Relaxed structures from a DFT study of these cases:
- the reaction Hf(CO)* + 4 Cl* → Hf vacancy + HfCl4(CO)(g) at a top Hf atom (originally bonded to 4 O and 3 Cl) on chlorinated monoclinic HfO2(-111), with 9.2 Cl per nm²
- the reaction Hf* + CO(g) → Hf(CO)* at a top Hf atom (originally bonded to 4 O and 3 Cl) on chlorinated monoclinic HfO2(-111), with 9.2 Cl per nm²
- a top Hf atom (originally bonded to 4 O and 3 Cl) carrying 1 CO on chlorinated monoclinic HfO2(-111), with 9.2 Cl per nm²
- the reaction Hf* + 4 Cl* → Hf vacancy + HfCl4(g) at a top Hf atom (originally bonded to 4 O and 3 Cl) on chlorinated monoclinic HfO2(-111), with 9.2 Cl per nm²
- the reaction Hf* + 4 Cl* + CO(g) → Hf vacancy + HfCl4(CO)(g) at a top Hf atom (originally bonded to 4 O and 3 Cl) on chlorinated monoclinic HfO2(-111), with 9.2 Cl per nm²

They can include metastable forms and reference structures, such as a clean host or a free molecule. Learned potentials proposed many of the starting structures, and made any amorphous part.

A slab (Cl24Hf36O60), relaxed in r2SCAN+rVV10 with the first 42 atoms held:
120
Lattice="11.8704 0 0 -4.9449 11.0328 0 0 0 30" pbc="T T F"
Cl 4.511 2.11 6
Cl -1.092 5.788 6.001
Cl 5.171 9.465 6
Cl -0.351 2.509 6.469
Cl 5.913 6.187 6.468
Cl 0.31 9.863 6.469
Cl 7.944 3.608 6.684
Cl 2.34 7.286 6.684
Cl -3.265 10.963 6.684
Cl 7.888 0.628 6.99
Cl 2.283 4.305 6.99
Cl -3.322 7.982 6.99
O 10.39 0.469 8.192
Hf 9.594 2.335 8.177
O 4.785 4.146 8.191
Hf 3.989 6.012 8.177
O -0.821 7.824 8.192
Hf -1.616 9.69 8.177
Hf 3.752 2.41 8.281
Hf -1.853 6.087 8.281
Hf 4.413 9.765 8.281
O 4.139 0.48 8.472
O -1.466 4.158 8.473
O 4.799 7.835 8.473
Hf 6.124 0.074 8.667
Hf 0.519 3.752 8.666
Hf 6.784 7.429 8.666
O 1.78 2.051 8.759
O 8.045 5.729 8.76
O 2.44 9.406 8.759
Hf 0.452 0.42 8.874
Hf 6.717 4.098 8.874
Hf 1.112 7.775 8.874
O 5.896 2.092 9.122
O 0.29 5.77 9.121
O 6.556 9.447 9.121
O -0.585 2.196 9.509
O 5.681 5.873 9.509
O 0.076 9.551 9.509
O 8.383 2.891 9.671
O 2.777 6.569 9.671
O -2.828 10.246 9.671
O 3.759 2.921 10.388
O -1.845 6.599 10.388
O 4.42 10.276 10.388
O 6.624 0.19 10.748
O 1.019 3.868 10.748
O 7.284 7.545 10.748
O 0.23 0.289 10.985
O 6.495 3.967 10.985
O 0.89 7.644 10.986
Hf 5.438 2.032 11.284
Hf -0.167 5.71 11.284
Hf 6.098 9.387 11.284
O 4.192 0.409 11.452
O -1.413 4.087 11.451
O 4.852 7.764 11.451
Hf -0.272 2.315 11.622
Hf 5.993 5.993 11.622
Hf 0.388 9.67 11.622
Hf 8.528 3.477 11.667
Hf 2.922 7.154 11.667
Hf -2.683 10.832 11.667
O 9.672 1.691 11.827
O 4.067 5.369 11.828
O -1.538 9.047 11.828
Hf 8.429 0.061 11.982
Hf 2.825 3.739 11.982
Hf -2.781 7.417 11.982
O 1.755 1.82 12.296
O 8.02 5.497 12.296
O 2.415 9.175 12.295
O 7.238 1.908 12.517
O 1.633 5.586 12.517
O -3.972 9.263 12.517
O 4.497 2.843 12.884
O -1.108 6.522 12.884
O 5.157 10.199 12.883
O -0.122 2.905 13.642
O 6.143 6.582 13.642
O 0.538 10.26 13.642
O 8.844 3.585 13.751
O 3.239 7.263 13.751
O -2.366 10.94 13.751
O 7.975 0.001 14.146
O 2.37 3.678 14.146
O -3.235 7.356 14.146
Hf 1.547 1.677 14.412
Hf 7.812 5.355 14.412
Hf 2.207 9.032 14.412
O 0.207 0.058 14.508
O 6.473 3.735 14.509
O 0.868 7.413 14.508
Hf 7.731 2.022 14.572
Hf 2.126 5.7 14.572
Hf -3.479 9.377 14.572
O 9.716 1.622 14.808
O 4.111 5.3 14.808
O -1.494 8.978 14.808
Hf 4.499 3.369 14.992
Hf -1.106 7.047 14.992
Hf 5.16 10.724 14.992
O 3.464 1.628 15.111
Hf -1.354 3.443 15.136
O -2.141 5.306 15.112
Hf 4.912 7.121 15.136
O 4.124 8.983 15.112
Hf -0.693 10.798 15.136
Cl 5.984 1.468 16.267
Cl 0.379 5.146 16.267
Cl 6.645 8.823 16.267
Cl 0.312 2.167 16.606
Cl 6.577 5.844 16.606
Cl 0.973 9.523 16.606
Cl 8.591 3.26 16.81
Cl 2.986 6.937 16.811
Cl -2.619 10.615 16.81
Cl 3.777 3.666 17.285
Cl -1.829 7.342 17.285
Cl 4.437 11.02 17.285

A slab (CCl24Hf36O61), relaxed in r2SCAN+rVV10 with the first 42 atoms held:
122
Lattice="11.8704 0 0 -4.9449 11.0328 0 0 0 30" pbc="T T F"
Cl 4.511 2.11 6
Cl -1.092 5.788 6.001
Cl 5.171 9.465 6
Cl -0.351 2.509 6.469
Cl 5.913 6.187 6.468
Cl 0.31 9.863 6.469
Cl 7.944 3.608 6.684
Cl 2.34 7.286 6.684
Cl -3.265 10.963 6.684
Cl 7.888 0.628 6.99
Cl 2.283 4.305 6.99
Cl -3.322 7.982 6.99
O 10.39 0.469 8.192
Hf 9.594 2.335 8.177
O 4.785 4.146 8.191
Hf 3.989 6.012 8.177
O -0.821 7.824 8.192
Hf -1.616 9.69 8.177
Hf 3.752 2.41 8.281
Hf -1.853 6.087 8.281
Hf 4.413 9.765 8.281
O 4.139 0.48 8.472
O -1.466 4.158 8.473
O 4.799 7.835 8.473
Hf 6.124 0.074 8.667
Hf 0.519 3.752 8.666
Hf 6.784 7.429 8.666
O 1.78 2.051 8.759
O 8.045 5.729 8.76
O 2.44 9.406 8.759
Hf 0.452 0.42 8.874
Hf 6.717 4.098 8.874
Hf 1.112 7.775 8.874
O 5.896 2.092 9.122
O 0.29 5.77 9.121
O 6.556 9.447 9.121
O -0.585 2.196 9.509
O 5.681 5.873 9.509
O 0.076 9.551 9.509
O 8.383 2.891 9.671
O 2.777 6.569 9.671
O -2.828 10.246 9.671
O 3.763 2.923 10.385
O -1.845 6.602 10.376
O 4.421 10.274 10.391
O 6.632 0.188 10.747
O 1.014 3.865 10.743
O 7.279 7.548 10.751
O 0.227 0.292 10.982
O 6.493 3.968 10.99
O 0.89 7.647 10.985
Hf 5.444 2.035 11.285
Hf -0.166 5.706 11.273
Hf 6.102 9.388 11.278
O 4.2 0.411 11.436
O -1.421 4.085 11.442
O 4.854 7.764 11.455
Hf -0.277 2.315 11.621
Hf 0.392 9.669 11.626
Hf 8.524 3.475 11.664
Hf 5.981 6.006 11.654
Hf 2.924 7.16 11.676
Hf -2.674 10.847 11.651
O 9.668 1.687 11.827
O -1.533 9.05 11.832
O 4.067 5.369 11.851
Hf 8.428 0.054 11.983
Hf 2.826 3.736 11.971
Hf -2.777 7.418 11.962
O 1.755 1.828 12.283
O 8.004 5.506 12.29
O 2.421 9.17 12.3
O 7.238 1.899 12.522
O 1.632 5.589 12.489
O -3.96 9.279 12.488
O 4.501 2.842 12.885
O -1.121 6.498 12.867
O 5.155 10.179 12.888
O -0.122 2.909 13.635
O 0.55 10.272 13.638
O 8.837 3.581 13.747
O 6.101 6.576 13.721
O -2.335 10.971 13.731
O 3.25 7.262 13.772
O 2.386 3.69 14.129
O -3.22 7.368 14.116
O 3.043 11.014 14.157
Hf 1.549 1.69 14.405
Hf 7.798 5.366 14.395
O 0.837 7.426 14.449
Hf 2.212 9.02 14.421
O 0.221 0.072 14.468
O 6.471 3.735 14.517
Hf 2.107 5.709 14.535
Hf -3.444 9.398 14.514
Hf 7.732 2.013 14.569
O 9.718 1.603 14.798
O -1.477 8.989 14.802
O 4.084 5.314 14.922
Hf 4.497 3.381 15.001
Hf -1.122 7.047 14.967
Hf 5.177 10.71 14.974
O 3.458 1.65 15.138
Hf -1.372 3.443 15.125
O -2.175 5.309 15.125
Hf -0.684 10.818 15.131
O 4.127 8.964 15.188
Hf 4.899 7.108 15.314
Cl 0.337 5.093 16.193
Cl 6.762 8.843 16.201
Cl 5.992 1.473 16.264
Cl 0.314 2.149 16.593
Cl 6.728 5.809 16.634
Cl 0.969 9.549 16.601
Cl 8.627 3.192 16.832
Cl 2.662 6.91 16.751
Cl -2.59 10.625 16.806
Cl 3.87 3.669 17.34
Cl -1.733 7.346 17.292
Cl 4.544 10.981 17.311
C 4.935 7.659 17.835
O 4.928 7.772 18.954

A slab (CCl24Hf36O61), relaxed in r2SCAN+rVV10 with the first 42 atoms held:
122
Lattice="11.8704 0 0 -4.9449 11.0328 0 0 0 30" pbc="T T F"
Cl 4.511 2.11 6
Cl -1.092 5.788 6.001
Cl 5.171 9.465 6
Cl -0.351 2.509 6.469
Cl 5.913 6.187 6.468
Cl 0.31 9.863 6.469
Cl 7.944 3.608 6.684
Cl 2.34 7.286 6.684
Cl -3.265 10.963 6.684
Cl 7.888 0.628 6.99
Cl 2.283 4.305 6.99
Cl -3.322 7.982 6.99
O 10.39 0.469 8.192
Hf 9.594 2.335 8.177
O 4.785 4.146 8.191
Hf 3.989 6.012 8.177
O -0.821 7.824 8.192
Hf -1.616 9.69 8.177
Hf 3.752 2.41 8.281
Hf -1.853 6.087 8.281
Hf 4.413 9.765 8.281
O 4.139 0.48 8.472
O -1.466 4.158 8.473
O 4.799 7.835 8.473
Hf 6.124 0.074 8.667
Hf 0.519 3.752 8.666
Hf 6.784 7.429 8.666
O 1.78 2.051 8.759
O 8.045 5.729 8.76
O 2.44 9.406 8.759
Hf 0.452 0.42 8.874
Hf 6.717 4.098 8.874
Hf 1.112 7.775 8.874
O 5.896 2.092 9.122
O 0.29 5.77 9.121
O 6.556 9.447 9.121
O -0.585 2.196 9.509
O 5.681 5.873 9.509
O 0.076 9.551 9.509
O 8.383 2.891 9.671
O 2.777 6.569 9.671
O -2.828 10.246 9.671
O 3.763 2.916 10.354
O -1.875 6.579 10.415
O 4.447 10.287 10.388
O 6.619 0.187 10.732
O 0.991 3.859 10.725
O 7.287 7.54 10.762
O 0.234 0.28 10.995
O 6.496 3.984 10.962
O 0.882 7.644 10.996
Hf 5.468 2.005 11.232
Hf -0.179 5.697 11.253
Hf 6.103 9.384 11.284
O 4.854 7.761 11.421
O 4.212 0.406 11.505
O -1.41 4.088 11.544
Hf -0.273 2.296 11.644
Hf 5.967 5.969 11.563
Hf 8.512 3.465 11.721
Hf 2.913 7.194 11.718
Hf 0.399 9.648 11.652
Hf -2.677 10.819 11.69
O 4.052 5.377 11.831
O -1.556 9.034 11.809
Hf 8.386 0.099 11.948
O 9.676 1.692 11.855
Hf 2.788 3.768 11.909
Hf -2.808 7.443 12.013
O 1.779 1.825 12.284
O 2.471 9.208 12.264
O 7.23 1.971 12.444
O 7.95 5.491 12.387
O 1.573 5.565 12.47
O -3.962 9.272 12.557
O 4.52 2.906 12.779
O -1.081 6.568 12.901
O 5.167 10.191 12.898
O 0.487 9.98 13.647
O -0.185 2.704 13.679
O 3.034 7.231 13.762
O -2.309 10.952 13.802
O 8.86 3.531 13.901
O 8.028 0.083 14.021
O 2.54 3.721 14.029
Cl 5.773 6.694 14.008
O -3.231 7.33 14.166
Hf 1.531 1.662 14.416
Hf 7.844 5.34 14.511
Hf 1.935 5.683 14.543
Hf 2.254 9.021 14.475
O 0.245 0.086 14.576
O 5.634 1.376 14.715
Hf 7.595 1.976 14.731
Hf 4.543 3.127 14.739
O 6.467 3.844 14.663
Hf -3.446 9.369 14.69
Hf -1.051 6.904 14.906
Hf 5.095 10.679 14.864
O 0.116 5.055 15.031
O 0.93 7.449 15.03
O -1.475 8.887 14.994
Hf -0.641 10.869 15.138
Hf -1.277 3.492 15.224
O 9.638 1.583 15.38
O 3.323 1.7 15.44
O -2.27 5.307 15.45
O 3.866 9.288 15.528
Cl 6.558 8.916 16.248
Cl 3.709 5.113 16.28
Cl 0.644 2.495 16.604
Cl 1.078 9.978 16.678
Cl -2.564 10.509 16.905
Cl 7.183 5.765 17.014
Cl 7.157 2.179 17.115
Cl -1.115 7.206 17.614
Cl 9.968 3.711 17.86
Hf 9.077 5.877 18.744
C 7.472 4.349 19.721
Cl 7.785 7.581 19.686
O 6.745 3.676 20.243
Cl -1.676 5.398 20.735

A slab (CCl24Hf36O61), relaxed in r2SCAN+rVV10 with the first 42 atoms held:
122
Lattice="11.8704 0 0 -4.9449 11.0328 0 0 0 30" pbc="T T F"
Cl 4.511 2.11 6
Cl -1.092 5.788 6.001
Cl 5.171 9.465 6
Cl -0.351 2.509 6.469
Cl 5.913 6.187 6.468
Cl 0.31 9.863 6.469
Cl 7.944 3.608 6.684
Cl 2.34 7.286 6.684
Cl -3.265 10.963 6.684
Cl 7.888 0.628 6.99
Cl 2.283 4.305 6.99
Cl -3.322 7.982 6.99
O 10.39 0.469 8.192
Hf 9.594 2.335 8.177
O 4.785 4.146 8.191
Hf 3.989 6.012 8.177
O -0.821 7.824 8.192
Hf -1.616 9.69 8.177
Hf 3.752 2.41 8.281
Hf -1.853 6.087 8.281
Hf 4.413 9.765 8.281
O 4.139 0.48 8.472
O -1.466 4.158 8.473
O 4.799 7.835 8.473
Hf 6.124 0.074 8.667
Hf 0.519 3.752 8.666
Hf 6.784 7.429 8.666
O 1.78 2.051 8.759
O 8.045 5.729 8.76
O 2.44 9.406 8.759
Hf 0.452 0.42 8.874
Hf 6.717 4.098 8.874
Hf 1.112 7.775 8.874
O 5.896 2.092 9.122
O 0.29 5.77 9.121
O 6.556 9.447 9.121
O -0.585 2.196 9.509
O 5.681 5.873 9.509
O 0.076 9.551 9.509
O 8.383 2.891 9.671
O 2.777 6.569 9.671
O -2.828 10.246 9.671
O 3.768 2.915 10.354
O -1.874 6.595 10.417
O 4.451 10.291 10.416
O 6.627 0.186 10.731
O 0.996 3.863 10.727
O 7.284 7.554 10.764
O 0.23 0.269 10.997
O 6.49 3.97 10.971
O 0.887 7.654 10.991
Hf 5.475 2 11.229
Hf -0.203 5.713 11.283
Hf 6.107 9.371 11.306
O 4.848 7.766 11.402
O 4.21 0.403 11.489
O -1.425 4.082 11.501
Hf -0.273 2.29 11.601
Hf 5.994 5.968 11.563
Hf 0.386 9.65 11.638
Hf 8.503 3.493 11.741
Hf 2.923 7.191 11.697
Hf -2.675 10.813 11.68
O 4.056 5.372 11.832
O -1.554 9.041 11.829
O 9.681 1.688 11.885
Hf 2.789 3.77 11.898
Hf 8.403 0.089 11.976
Hf -2.788 7.399 12.057
O 1.78 1.819 12.275
O 2.446 9.216 12.268
O 7.944 5.516 12.373
O 7.231 1.932 12.462
O 1.595 5.597 12.455
O -3.954 9.271 12.579
O 4.497 2.855 12.79
O -1.092 6.545 12.92
O 5.158 10.144 12.967
O -0.117 2.8 13.592
O 0.5 10.026 13.662
O 3.054 7.3 13.767
O -2.317 11.007 13.799
O 8.832 3.569 13.856
Cl 5.757 6.688 13.945
O 2.533 3.747 14.023
O 8.044 0.016 14.104
O -3.202 7.32 14.231
Hf 1.529 1.712 14.407
Hf 2.192 9.037 14.423
Hf 1.927 5.724 14.509
O 0.22 0.143 14.586
O 6.45 3.815 14.582
Hf 7.605 1.998 14.685
Hf 4.541 3.159 14.736
Hf 7.804 5.371 14.664
Hf -3.427 9.372 14.663
O 5.637 1.397 14.846
O -1.461 8.948 14.947
Hf 5.146 10.72 14.94
O 0.126 5.113 14.989
O 0.939 7.512 15.029
Hf -1.262 3.53 15.053
Hf -1.083 6.926 15.106
Hf -0.697 10.913 15.132
O 9.714 1.627 15.161
O 3.286 1.745 15.457
O -2.257 5.223 15.51
O 3.693 9.301 15.846
Cl 6.527 8.786 16.046
Cl 3.686 5.162 16.253
Cl 0.472 2.606 16.62
Cl 1.025 10.032 16.768
Cl 7.051 5.76 16.886
Cl -2.64 10.538 16.873
Cl 7.552 2.321 17.068
Cl -1.185 7.195 17.482
Cl 10.131 0.146 17.73
Hf 3.559 9.426 17.869
C 2.13 7.443 18.244
O 1.662 6.522 18.677
Cl 4.916 7.814 18.832
Cl 2.393 10.234 19.731

A slab (CCl24Hf36O61), relaxed in r2SCAN+rVV10 with the first 42 atoms held:
122
Lattice="11.8704 0 0 -4.9449 11.0328 0 0 0 30" pbc="T T F"
Cl 4.511 2.11 6
Cl -1.092 5.788 6.001
Cl 5.171 9.465 6
Cl -0.351 2.509 6.469
Cl 5.913 6.187 6.468
Cl 0.31 9.863 6.469
Cl 7.944 3.608 6.684
Cl 2.34 7.286 6.684
Cl -3.265 10.963 6.684
Cl 7.888 0.628 6.99
Cl 2.283 4.305 6.99
Cl -3.322 7.982 6.99
O 10.39 0.469 8.192
Hf 9.594 2.335 8.177
O 4.785 4.146 8.191
Hf 3.989 6.012 8.177
O -0.821 7.824 8.192
Hf -1.616 9.69 8.177
Hf 3.752 2.41 8.281
Hf -1.853 6.087 8.281
Hf 4.413 9.765 8.281
O 4.139 0.48 8.472
O -1.466 4.158 8.473
O 4.799 7.835 8.473
Hf 6.124 0.074 8.667
Hf 0.519 3.752 8.666
Hf 6.784 7.429 8.666
O 1.78 2.051 8.759
O 8.045 5.729 8.76
O 2.44 9.406 8.759
Hf 0.452 0.42 8.874
Hf 6.717 4.098 8.874
Hf 1.112 7.775 8.874
O 5.896 2.092 9.122
O 0.29 5.77 9.121
O 6.556 9.447 9.121
O -0.585 2.196 9.509
O 5.681 5.873 9.509
O 0.076 9.551 9.509
O 8.383 2.891 9.671
O 2.777 6.569 9.671
O -2.828 10.246 9.671
O 3.763 2.897 10.363
O -1.875 6.586 10.422
O 4.452 10.272 10.401
O 6.622 0.189 10.732
O 0.999 3.867 10.735
O 7.281 7.545 10.763
O 0.23 0.266 10.996
O 6.49 3.969 10.962
O 0.882 7.647 10.992
Hf 5.464 2.003 11.23
Hf -0.2 5.715 11.293
Hf 6.109 9.366 11.304
O 4.213 0.401 11.519
O -1.42 4.08 11.507
O 4.86 7.76 11.454
Hf -0.268 2.285 11.595
Hf 5.99 5.962 11.559
Hf 0.385 9.642 11.646
Hf 8.506 3.498 11.733
Hf 2.917 7.187 11.711
Hf -2.677 10.803 11.685
O 4.038 5.373 11.78
O -1.557 9.031 11.828
Hf 8.403 0.088 11.943
O 9.677 1.689 11.872
Hf 2.79 3.776 11.912
Hf -2.794 7.388 12.066
O 1.787 1.809 12.276
O 2.439 9.21 12.268
O 7.931 5.506 12.38
O 7.223 1.951 12.468
O 1.603 5.609 12.481
O -3.964 9.257 12.578
O 4.542 2.911 12.8
O -1.111 6.533 12.927
O 5.161 10.154 12.949
O -0.122 2.773 13.583
O 0.489 9.99 13.678
O 3.075 7.317 13.799
O -2.344 10.979 13.802
O 8.812 3.566 13.851
O 8.037 0.029 14.019
O 2.533 3.734 14.02
Cl 5.66 6.443 13.988
O -3.259 7.292 14.236
Hf 1.522 1.693 14.405
Hf 2.19 9.041 14.445
Hf 1.946 5.725 14.549
O 0.207 0.135 14.598
Hf 7.595 1.954 14.65
Hf 7.808 5.338 14.69
Hf -3.478 9.348 14.674
O 5.618 1.343 14.813
Hf 4.537 3.127 14.761
O 6.49 3.722 14.82
Hf 5.117 10.744 14.922
Hf -1.249 3.529 15.034
O 0.135 5.099 14.959
O 0.923 7.502 14.979
O -1.509 8.916 14.952
Hf -1.076 6.913 15.12
Hf -0.724 10.88 15.129
O 9.673 1.659 15.193
O 3.277 1.718 15.463
O -2.25 5.203 15.518
Cl 6.38 8.695 15.92
O 3.601 9.573 15.881
Cl 3.665 5.038 16.303
Cl 0.479 2.621 16.604
Cl 0.793 9.876 16.841
Cl 7.112 5.734 16.946
Cl -2.731 10.499 16.865
Cl 7.489 1.592 17.143
Cl -1.06 7.084 17.494
Cl 10.38 0.111 17.687
Hf 3.266 10.005 17.89
Cl 2.837 7.677 18.175
C 4.621 9.222 19.662
Cl 2.178 10.794 19.843
O 5.216 8.826 20.529

A slab (Cl20Hf35O60), relaxed in r2SCAN+rVV10 with the first 42 atoms held:
115
Lattice="11.8704 0 0 -4.9449 11.0328 0 0 0 30" pbc="T T F"
Cl 4.511 2.11 6
Cl -1.092 5.788 6.001
Cl 5.171 9.465 6
Cl -0.351 2.509 6.469
Cl 5.913 6.187 6.468
Cl 0.31 9.863 6.469
Cl 7.944 3.608 6.684
Cl 2.34 7.286 6.684
Cl -3.265 10.963 6.684
Cl 7.888 0.628 6.99
Cl 2.283 4.305 6.99
Cl -3.322 7.982 6.99
O 10.39 0.469 8.192
Hf 9.594 2.335 8.177
O 4.785 4.146 8.191
Hf 3.989 6.012 8.177
O -0.821 7.824 8.192
Hf -1.616 9.69 8.177
Hf 3.752 2.41 8.281
Hf -1.853 6.087 8.281
Hf 4.413 9.765 8.281
O 4.139 0.48 8.472
O -1.466 4.158 8.473
O 4.799 7.835 8.473
Hf 6.124 0.074 8.667
Hf 0.519 3.752 8.666
Hf 6.784 7.429 8.666
O 1.78 2.051 8.759
O 8.045 5.729 8.76
O 2.44 9.406 8.759
Hf 0.452 0.42 8.874
Hf 6.717 4.098 8.874
Hf 1.112 7.775 8.874
O 5.896 2.092 9.122
O 0.29 5.77 9.121
O 6.556 9.447 9.121
O -0.585 2.196 9.509
O 5.681 5.873 9.509
O 0.076 9.551 9.509
O 8.383 2.891 9.671
O 2.777 6.569 9.671
O -2.828 10.246 9.671
O 3.77 2.916 10.367
O -1.874 6.583 10.407
O 4.443 10.288 10.379
O 6.618 0.203 10.74
O 1.002 3.85 10.725
O 7.284 7.551 10.745
O 0.232 0.276 10.996
O 6.488 3.978 10.967
O 0.878 7.645 10.991
Hf 5.465 2.007 11.232
Hf -0.167 5.695 11.231
Hf 6.108 9.372 11.265
O 4.842 7.758 11.387
O 4.204 0.399 11.483
O -1.408 4.095 11.515
Hf -0.285 2.291 11.64
Hf 5.974 5.968 11.576
Hf 8.508 3.524 11.732
Hf 2.913 7.196 11.716
Hf 0.384 9.652 11.66
Hf -2.68 10.807 11.703
O -1.556 9.025 11.836
Hf 8.386 0.1 11.938
O 9.661 1.709 11.865
Hf 2.787 3.757 11.924
O 4.063 5.358 11.875
Hf -2.842 7.421 12.004
O 1.778 1.809 12.306
O 2.44 9.208 12.263
O 7.936 5.529 12.378
O 7.23 1.995 12.482
O 1.577 5.566 12.456
O -3.964 9.262 12.562
O 4.505 2.821 12.819
O -1.071 6.573 12.872
O 5.149 10.165 12.864
O -0.17 2.74 13.654
O 0.465 10.056 13.676
O 3.017 7.243 13.757
O -2.28 10.935 13.827
O 8.88 3.628 13.866
O 7.981 0.063 13.999
O 2.537 3.734 14.036
Cl 5.816 6.823 13.954
O -3.181 7.341 14.165
Hf 1.518 1.671 14.422
O 0.269 0.087 14.526
Hf 1.932 5.691 14.531
Hf 2.243 9.035 14.481
Hf 7.653 2.01 14.635
O 6.453 3.869 14.571
Hf 7.803 5.407 14.715
Hf -3.415 9.371 14.709
Hf 4.553 3.169 14.761
Hf -1.052 6.894 14.825
Hf 5.124 10.623 14.81
O 0.104 5.054 14.963
O 5.73 1.468 15.074
O 9.715 1.52 15.109
O 0.92 7.452 15.057
O -1.462 8.875 15.137
Hf -1.333 3.505 15.153
Hf -0.626 10.895 15.199
O 3.317 1.718 15.417
O 3.853 9.275 15.517
O -2.214 5.372 15.566
Cl 3.71 5.138 16.266
Cl 6.567 9.038 16.286
Cl 0.448 2.525 16.656
Cl 1.108 9.982 16.73
Cl 8.294 2.994 16.889
Cl 7.017 5.999 16.879
Cl -2.571 10.597 16.931

A slab (Cl20Hf35O60), relaxed in r2SCAN+rVV10 with the first 42 atoms held:
115
Lattice="11.8704 0 0 -4.9449 11.0328 0 0 0 30" pbc="T T F"
Cl 4.511 2.11 6
Cl -1.092 5.788 6.001
Cl 5.171 9.465 6
Cl -0.351 2.509 6.469
Cl 5.913 6.187 6.468
Cl 0.31 9.863 6.469
Cl 7.944 3.608 6.684
Cl 2.34 7.286 6.684
Cl -3.265 10.963 6.684
Cl 7.888 0.628 6.99
Cl 2.283 4.305 6.99
Cl -3.322 7.982 6.99
O 10.39 0.469 8.192
Hf 9.594 2.335 8.177
O 4.785 4.146 8.191
Hf 3.989 6.012 8.177
O -0.821 7.824 8.192
Hf -1.616 9.69 8.177
Hf 3.752 2.41 8.281
Hf -1.853 6.087 8.281
Hf 4.413 9.765 8.281
O 4.139 0.48 8.472
O -1.466 4.158 8.473
O 4.799 7.835 8.473
Hf 6.124 0.074 8.667
Hf 0.519 3.752 8.666
Hf 6.784 7.429 8.666
O 1.78 2.051 8.759
O 8.045 5.729 8.76
O 2.44 9.406 8.759
Hf 0.452 0.42 8.874
Hf 6.717 4.098 8.874
Hf 1.112 7.775 8.874
O 5.896 2.092 9.122
O 0.29 5.77 9.121
O 6.556 9.447 9.121
O -0.585 2.196 9.509
O 5.681 5.873 9.509
O 0.076 9.551 9.509
O 8.383 2.891 9.671
O 2.777 6.569 9.671
O -2.828 10.246 9.671
O 3.764 2.926 10.376
O -1.874 6.605 10.378
O 4.444 10.274 10.386
O 6.624 0.203 10.744
O 0.999 3.84 10.734
O 7.276 7.547 10.745
O 0.24 0.286 10.995
O 6.498 3.979 10.963
O 0.877 7.652 10.996
Hf 5.445 2.016 11.238
Hf -0.165 5.704 11.262
Hf 6.108 9.372 11.274
O 4.199 0.408 11.457
O -1.404 4.084 11.507
O 4.856 7.753 11.451
Hf -0.272 2.291 11.635
Hf 5.961 5.973 11.564
Hf 8.526 3.476 11.671
Hf 0.394 9.655 11.658
Hf -2.677 10.831 11.698
O 9.656 1.696 11.816
O 4.08 5.351 11.849
Hf 2.9 7.161 11.767
O -1.547 9.053 11.841
Hf 8.391 0.099 11.936
Hf 2.774 3.782 11.951
Hf -2.811 7.465 11.962
O 1.784 1.824 12.326
O 2.463 9.195 12.271
O 7.965 5.508 12.354
O 1.599 5.578 12.43
O 7.23 1.996 12.493
O -3.967 9.285 12.558
O 4.505 2.839 12.834
O -1.177 6.55 12.833
O 5.173 10.199 12.879
O 0.493 10.191 13.632
O -0.224 2.594 13.664
O 8.914 3.599 13.811
O 3.096 7.178 13.817
O -2.297 10.95 13.822
O 8.006 0.069 14.002
Cl 5.838 6.712 14.028
O 2.528 3.796 14.068
O -3.192 7.348 14.143
Hf 1.506 1.655 14.436
Hf 7.906 5.346 14.431
O 0.81 7.56 14.418
Hf 2.27 9.052 14.415
O 0.264 0.052 14.649
Hf 7.644 2.015 14.647
O 6.478 3.908 14.566
O -0.018 4.986 14.573
Hf 1.853 5.735 14.653
Hf -3.408 9.366 14.712
Hf 4.547 3.205 14.775
Hf -1.055 6.919 14.835
Hf 5.12 10.635 14.836
O 5.745 1.506 15.138
Hf -1.321 3.527 15.136
O -1.46 8.9 15.12
O 9.655 1.528 15.224
Hf -0.614 10.919 15.171
O 3.325 1.735 15.392
O 3.898 9.253 15.492
O -2.292 5.38 15.557
Cl 3.838 5.112 16.295
Cl 6.657 8.784 16.29
Cl 0.486 2.636 16.638
Cl 1.126 9.894 16.641
Cl 8.169 3.208 16.864
Cl 0.673 6.356 16.943
Cl -2.566 10.622 16.928
